Relaxed structures: Fm-3m Cu(111) on R-3m Ba3P2O8(0001)

16 cells of Cu(111) on 3 of Ba3P2O8(0001), with [1-10] along [10-10]; the film is strained by −4.3% and −4.3% in the plane and +2.6% along its normal. The learned potential PET-MAD placed the film on the substrate, for up to three pairs of terminations. DFT then relaxed up to 6 Å on each side of the interface, with the rest of the substrate held and the rest of the film rigid, and the same atoms of each slab alone.

The interface (Ba27Cu96O72P18), relaxed in r2SCAN+rVV10:
213
Lattice="0 9.6562 0 -8.3626 -4.8281 0 0 0 46.08" pbc="T T F"
Ba -5.574 -0.001 6.842
Ba -8.362 4.827 6.842
Ba -2.787 4.827 6.842
O -6.828 -2.487 7.275
O -2.795 0.162 7.269
O -7.106 2.331 7.277
O -4.04 2.342 7.275
O -1.531 2.331 7.277
O -5.583 4.99 7.269
O -0.008 4.99 7.269
O -4.319 7.159 7.277
O -1.253 7.17 7.275
P -5.577 -3.219 7.812
P -2.789 1.609 7.812
P -0.002 6.437 7.812
Ba -2.787 -1.606 9.312
Ba -5.574 3.222 9.312
Ba 0.001 3.222 9.312
O -5.574 -0.002 9.367
O -2.79 1.602 9.355
O -2.787 4.827 9.367
O -5.578 6.43 9.355
O -0.003 6.43 9.355
O 0.001 9.655 9.367
P -5.575 0 10.907
P 0 0 10.907
P -2.787 4.828 10.907
O -6.835 -0.727 11.428
O -4.315 -0.727 11.428
O -1.26 -0.727 11.428
O -5.575 1.455 11.428
O 0 1.455 11.428
O -7.103 4.101 11.428
O -4.047 4.101 11.428
O -1.528 4.101 11.428
O -2.788 6.283 11.428
Ba -5.575 -3.219 11.969
Ba -2.788 1.609 11.969
Ba 0 6.438 11.969
Ba -2.788 -1.609 13.694
Ba -5.575 3.219 13.694
Ba 0 3.219 13.694
O -7.103 -4.101 14.235
O -5.575 -1.455 14.235
O -6.835 0.727 14.235
O -4.315 0.727 14.235
O -1.26 0.727 14.235
O -2.788 3.373 14.235
O -4.047 5.556 14.235
O -1.528 5.556 14.235
O 0 8.201 14.235
P -5.575 0 14.765
P 0 0 14.765
P -2.788 4.828 14.765
Ba -5.575 -3.219 16.315
O -2.788 -1.609 16.331
O -5.575 0 16.299
O 0 0 16.299
Ba -2.788 1.609 16.315
O -5.575 3.219 16.331
O 0 3.219 16.331
O -2.788 4.828 16.299
Ba 0 6.438 16.315
P -2.788 -1.609 17.866
P -5.575 3.219 17.866
P 0 3.219 17.866
O -7.103 -2.337 18.396
O -4.047 -2.337 18.396
O -2.788 -0.155 18.396
O -6.835 2.491 18.396
O -4.315 2.491 18.396
O -1.26 2.491 18.396
O -5.575 4.673 18.396
O 0 4.673 18.396
O -1.528 7.319 18.396
Ba -5.575 0 18.936
Ba 0 0 18.936
Ba -2.788 4.828 18.936
Ba -5.575 -3.219 20.662
Ba -2.788 1.609 20.662
Ba 0 6.438 20.662
O -7.099 -0.879 21.189
O -4.051 -0.879 21.189
O -1.523 -0.88 21.189
O -5.575 1.759 21.191
O 0.001 1.759 21.188
O -6.84 3.949 21.192
O -4.31 3.949 21.192
O -1.264 3.948 21.189
O -2.788 6.587 21.188
P -2.788 -1.61 21.702
P -5.575 3.219 21.705
P 0 3.219 21.703
O -5.575 3.217 23.244
O 0 3.218 23.242
O -2.788 8.045 23.242
O -5.575 -3.199 23.31
Ba -5.575 -0.008 23.322
Ba -0.008 0.006 23.322
O -2.767 1.596 23.31
Ba -2.779 4.835 23.322
O -0.019 6.425 23.31
P -5.575 -3.216 24.854
P -2.785 1.608 24.854
P -0.002 6.436 24.854
O -6.833 -3.946 25.38
O -5.575 -1.768 25.401
O -7.103 0.884 25.38
O -4.047 0.885 25.379
O -1.531 0.885 25.405
O -8.361 3.063 25.379
O -2.789 3.063 25.377
O -4.317 5.71 25.38
O -1.256 5.713 25.404
Ba -2.788 -1.608 25.754
Ba -5.575 3.22 25.752
Ba 0 3.219 25.755
Cu -5.589 -1.571 28.776
Cu -5.587 0.844 28.808
Cu -1.406 0.845 28.767
Cu -7.678 2.052 28.8
Cu -3.498 2.051 28.803
Cu -7.678 4.464 28.806
Cu -3.498 4.465 28.805
Cu -5.587 5.67 28.797
Cu -1.405 5.67 28.775
Cu -7.677 -2.781 28.886
Cu -7.676 -0.361 28.878
Cu -3.498 -0.363 28.877
Cu -5.588 3.257 28.938
Cu -1.41 3.258 28.882
Cu -3.497 6.877 28.881
Cu -1.406 8.086 28.881
Cu -6.974 -3.989 30.935
Cu -4.896 -2.772 30.926
Cu -6.976 -1.567 30.948
Cu -4.895 -0.363 30.928
Cu -0.707 -0.352 30.927
Cu -6.976 0.854 30.933
Cu -2.792 0.851 30.924
Cu -0.71 2.05 30.948
Cu -2.807 3.261 30.935
Cu -0.709 4.471 30.947
Cu -2.792 5.671 30.928
Cu -0.706 6.875 30.926
Cu -2.798 -1.567 30.97
Cu -4.883 2.045 30.953
Cu -6.99 3.261 30.952
Cu -4.884 4.478 30.951
Cu -6.306 -2.816 33.046
Cu -4.218 -1.607 33.047
Cu -6.306 -0.399 33.047
Cu -2.123 -0.397 33.049
Cu -4.213 0.804 33.045
Cu -0.033 0.806 33.046
Cu -6.306 2.014 33.05
Cu -2.126 2.014 33.045
Cu -0.034 3.221 33.049
Cu -2.126 4.427 33.046
Cu -4.213 5.638 33.046
Cu -0.033 5.636 33.046
Cu -2.123 6.84 33.048
Cu -0.037 8.049 33.044
Cu -4.215 3.221 33.051
Cu -6.306 4.428 33.051
Cu -7.716 -2.843 35.15
Cu -5.625 -1.636 35.15
Cu -7.716 -0.429 35.15
Cu -3.535 -0.429 35.15
Cu -5.625 0.778 35.15
Cu -1.444 0.778 35.15
Cu -7.716 1.985 35.15
Cu -3.535 1.985 35.15
Cu -5.625 3.192 35.15
Cu -1.444 3.192 35.15
Cu -7.716 4.399 35.15
Cu -3.535 4.399 35.15
Cu -5.625 5.606 35.15
Cu -1.444 5.606 35.15
Cu -3.535 6.813 35.15
Cu -1.444 8.02 35.15
Cu -7.024 -4.056 37.237
Cu -4.934 -2.849 37.237
Cu -7.024 -1.642 37.237
Cu -2.843 -1.642 37.237
Cu -4.934 -0.435 37.237
Cu -0.752 -0.435 37.237
Cu -7.024 0.772 37.237
Cu -2.843 0.772 37.237
Cu -4.934 1.979 37.237
Cu -0.752 1.979 37.237
Cu -7.024 3.186 37.237
Cu -2.843 3.186 37.237
Cu -4.934 4.393 37.237
Cu -0.752 4.393 37.237
Cu -2.843 5.6 37.237
Cu -0.752 6.807 37.237
Cu -6.327 -2.848 39.332
Cu -4.236 -1.641 39.332
Cu -6.327 -0.434 39.332
Cu -2.146 -0.434 39.332
Cu -4.236 0.773 39.332
Cu -0.055 0.773 39.332
Cu -6.327 1.98 39.332
Cu -2.146 1.98 39.332
Cu -4.236 3.187 39.332
Cu -0.055 3.187 39.332
Cu -6.327 4.394 39.332
Cu -2.146 4.394 39.332
Cu -4.236 5.601 39.332
Cu -0.055 5.601 39.332
Cu -2.146 6.809 39.332
Cu -0.055 8.015 39.332

The strained slab of Fm-3m Cu(111) alone (Cu96), relaxed in r2SCAN+rVV10:
96
Lattice="0 9.6562 0 -8.3626 -4.8281 0 0 0 24" pbc="T T F"
Cu -7.667 -2.753 6.731
Cu -5.577 -1.546 6.731
Cu -7.667 -0.339 6.731
Cu -3.486 -0.339 6.731
Cu -5.577 0.868 6.731
Cu -1.395 0.869 6.731
Cu -7.667 2.075 6.731
Cu -3.486 2.076 6.731
Cu -5.577 3.283 6.731
Cu -1.395 3.283 6.731
Cu -7.667 4.49 6.731
Cu -3.486 4.49 6.731
Cu -5.577 5.697 6.731
Cu -1.395 5.697 6.731
Cu -3.486 6.904 6.731
Cu -1.395 8.111 6.731
Cu -6.968 -3.955 8.832
Cu -4.878 -2.748 8.832
Cu -6.968 -1.541 8.832
Cu -2.787 -1.541 8.832
Cu -4.878 -0.334 8.832
Cu -0.697 -0.334 8.832
Cu -6.968 0.873 8.832
Cu -2.787 0.873 8.832
Cu -4.878 2.08 8.832
Cu -0.697 2.08 8.832
Cu -6.968 3.287 8.832
Cu -2.787 3.287 8.832
Cu -4.878 4.494 8.832
Cu -0.697 4.494 8.832
Cu -2.787 5.701 8.832
Cu -0.697 6.908 8.832
Cu -6.287 -2.772 10.94
Cu -4.196 -1.565 10.94
Cu -6.287 -0.358 10.94
Cu -2.105 -0.358 10.94
Cu -4.196 0.849 10.94
Cu -0.015 0.849 10.94
Cu -6.287 2.056 10.94
Cu -2.105 2.056 10.94
Cu -4.196 3.263 10.94
Cu -0.015 3.263 10.94
Cu -6.287 4.47 10.94
Cu -2.105 4.47 10.94
Cu -4.196 5.677 10.94
Cu -0.015 5.677 10.94
Cu -2.105 6.884 10.94
Cu -0.015 8.091 10.94
Cu -7.689 -2.786 13.041
Cu -5.598 -1.579 13.041
Cu -7.689 -0.372 13.041
Cu -3.508 -0.372 13.041
Cu -5.598 0.835 13.041
Cu -1.417 0.835 13.041
Cu -7.689 2.042 13.041
Cu -3.508 2.042 13.041
Cu -5.598 3.249 13.041
Cu -1.417 3.249 13.041
Cu -7.689 4.456 13.041
Cu -3.508 4.456 13.041
Cu -5.598 5.663 13.041
Cu -1.417 5.663 13.041
Cu -3.508 6.87 13.041
Cu -1.417 8.077 13.041
Cu -6.997 -4 15.128
Cu -4.907 -2.793 15.128
Cu -6.997 -1.586 15.128
Cu -2.816 -1.586 15.128
Cu -4.907 -0.379 15.128
Cu -0.725 -0.379 15.128
Cu -6.997 0.828 15.128
Cu -2.816 0.828 15.128
Cu -4.907 2.035 15.128
Cu -0.725 2.035 15.128
Cu -6.997 3.242 15.128
Cu -2.816 3.242 15.128
Cu -4.907 4.449 15.128
Cu -0.725 4.449 15.128
Cu -2.816 5.657 15.128
Cu -0.725 6.864 15.128
Cu -6.3 -2.791 17.223
Cu -4.209 -1.584 17.223
Cu -6.3 -0.377 17.223
Cu -2.118 -0.377 17.223
Cu -4.209 0.83 17.223
Cu -0.028 0.83 17.223
Cu -6.3 2.037 17.223
Cu -2.118 2.037 17.223
Cu -4.209 3.244 17.223
Cu -0.028 3.244 17.223
Cu -6.3 4.451 17.223
Cu -2.118 4.451 17.223
Cu -4.209 5.658 17.223
Cu -0.028 5.658 17.223
Cu -2.118 6.865 17.223
Cu -0.028 8.072 17.223
